Relaxed structures: Au

In pure Au, one Au atom in 32 was replaced by Be or Rh. All runs used one cell of 32 atoms, in which the atoms and the lattice relaxed.

Be substituting for Au in Au (Im-3m), 1 in 32, relaxed in r2SCAN (our DFT code):
{"group": "Fm-3m", "cell": {"a": 13.059}, "sites": [["Au", "4b", 0, 0, 0.5], ["Au", "8c", 0.25, 0.25, 0.25], ["Au", "24d", 0, 0.25, 0.25], ["Au", "24e", 0, 0, 0.2563], ["Au", "32f", 0.1153, 0.1153, 0.1153], ["Au", "32f", 0.1268, 0.1268, 0.3732], ["Be", "4a", 0, 0, 0]]}

Be substituting for Au in Au (Im-3m), 1 in 32, relaxed in PBEsol (our DFT code):
{"group": "Fm-3m", "cell": {"a": 12.922}, "sites": [["Au", "4b", 0, 0, 0.5], ["Au", "8c", 0.25, 0.25, 0.25], ["Au", "24d", 0, 0.25, 0.25], ["Au", "24e", 0, 0, 0.255], ["Au", "32f", 0.1169, 0.1169, 0.1169], ["Au", "32f", 0.1264, 0.1264, 0.3736], ["Be", "4a", 0, 0, 0]]}

Be substituting for Au in Au (Im-3m), 1 in 32, relaxed in r2SCAN-L (VASP):
{"group": "Fm-3m", "cell": {"a": 13.195}, "sites": [["Au", "4b", 0, 0, 0.5], ["Au", "8c", 0.25, 0.25, 0.25], ["Au", "24d", 0, 0.25, 0.25], ["Au", "24e", 0, 0, 0.2568], ["Au", "32f", 0.1147, 0.1147, 0.1147], ["Au", "32f", 0.1269, 0.1269, 0.3731], ["Be", "4a", 0, 0, 0]]}

Be substituting for Au in Au (Im-3m), 1 in 32, relaxed in r2SCAN+SOC (our DFT code):
{"group": "Fm-3m", "cell": {"a": 13.016}, "sites": [["Au", "4b", 0, 0, 0.5], ["Au", "8c", 0.25, 0.25, 0.25], ["Au", "24d", 0, 0.25, 0.25], ["Au", "24e", 0, 0, 0.256], ["Au", "32f", 0.1156, 0.1156, 0.1156], ["Au", "32f", 0.1268, 0.1268, 0.3732], ["Be", "4a", 0, 0, 0]]}

Be substituting for Au in Au (Im-3m), 1 in 32, relaxed in HSE06 (our DFT code):
{"group": "Fm-3m", "cell": {"a": 13.061}, "sites": [["Au", "4b", 0, 0, 0.5], ["Au", "8c", 0.25, 0.25, 0.25], ["Au", "24d", 0, 0.25, 0.25], ["Au", "24e", 0, 0, 0.2553], ["Au", "32f", 0.1161, 0.1161, 0.1161], ["Au", "32f", 0.1264, 0.1264, 0.3736], ["Be", "4a", 0, 0, 0]]}

Rh substituting for Au in Au (Im-3m), 1 in 32, relaxed in r2SCAN (our DFT code):
{"group": "Fm-3m", "cell": {"a": 13.081}, "sites": [["Au", "4b", 0, 0, 0.5], ["Au", "8c", 0.25, 0.25, 0.25], ["Au", "24d", 0, 0.25, 0.25], ["Au", "24e", 0, 0, 0.2479], ["Au", "32f", 0.1237, 0.1237, 0.1237], ["Au", "32f", 0.1246, 0.1246, 0.3754], ["Rh", "4a", 0, 0, 0]]}

Rh substituting for Au in Au (Im-3m), 1 in 32, relaxed in PBEsol (our DFT code):
{"group": "Fm-3m", "cell": {"a": 12.949}, "sites": [["Au", "4b", 0, 0, 0.5], ["Au", "8c", 0.25, 0.25, 0.25], ["Au", "24d", 0, 0.25, 0.25], ["Au", "24e", 0, 0, 0.2479], ["Au", "32f", 0.124, 0.124, 0.124], ["Au", "32f", 0.1246, 0.1246, 0.3754], ["Rh", "4a", 0, 0, 0]]}

Rh substituting for Au in Au (Im-3m), 1 in 32, relaxed in r2SCAN-L (VASP):
{"group": "Fm-3m", "cell": {"a": 13.211}, "sites": [["Au", "4b", 0, 0, 0.5], ["Au", "8c", 0.25, 0.25, 0.25], ["Au", "24d", 0, 0.25, 0.25], ["Au", "24e", 0, 0, 0.2481], ["Au", "32f", 0.1235, 0.1235, 0.1235], ["Au", "32f", 0.1247, 0.1247, 0.3753], ["Rh", "4a", 0, 0, 0]]}

Rh substituting for Au in Au (Im-3m), 1 in 32, relaxed in r2SCAN+SOC (our DFT code):
{"group": "Fm-3m", "cell": {"a": 13.04}, "sites": [["Au", "4b", 0, 0, 0.5], ["Au", "8c", 0.25, 0.25, 0.25], ["Au", "24d", 0, 0.25, 0.25], ["Au", "24e", 0, 0, 0.2477], ["Au", "32f", 0.124, 0.124, 0.124], ["Au", "32f", 0.1246, 0.1246, 0.3754], ["Rh", "4a", 0, 0, 0]]}

Rh substituting for Au in Au (Im-3m), 1 in 32, relaxed in HSE06 (our DFT code):
{"group": "Fm-3m", "cell": {"a": 13.085}, "sites": [["Au", "4b", 0, 0, 0.5], ["Au", "8c", 0.25, 0.25, 0.25], ["Au", "24d", 0, 0.25, 0.25], ["Au", "24e", 0, 0, 0.2483], ["Au", "32f", 0.1235, 0.1235, 0.1235], ["Au", "32f", 0.1247, 0.1247, 0.3753], ["Rh", "4a", 0, 0, 0]]}
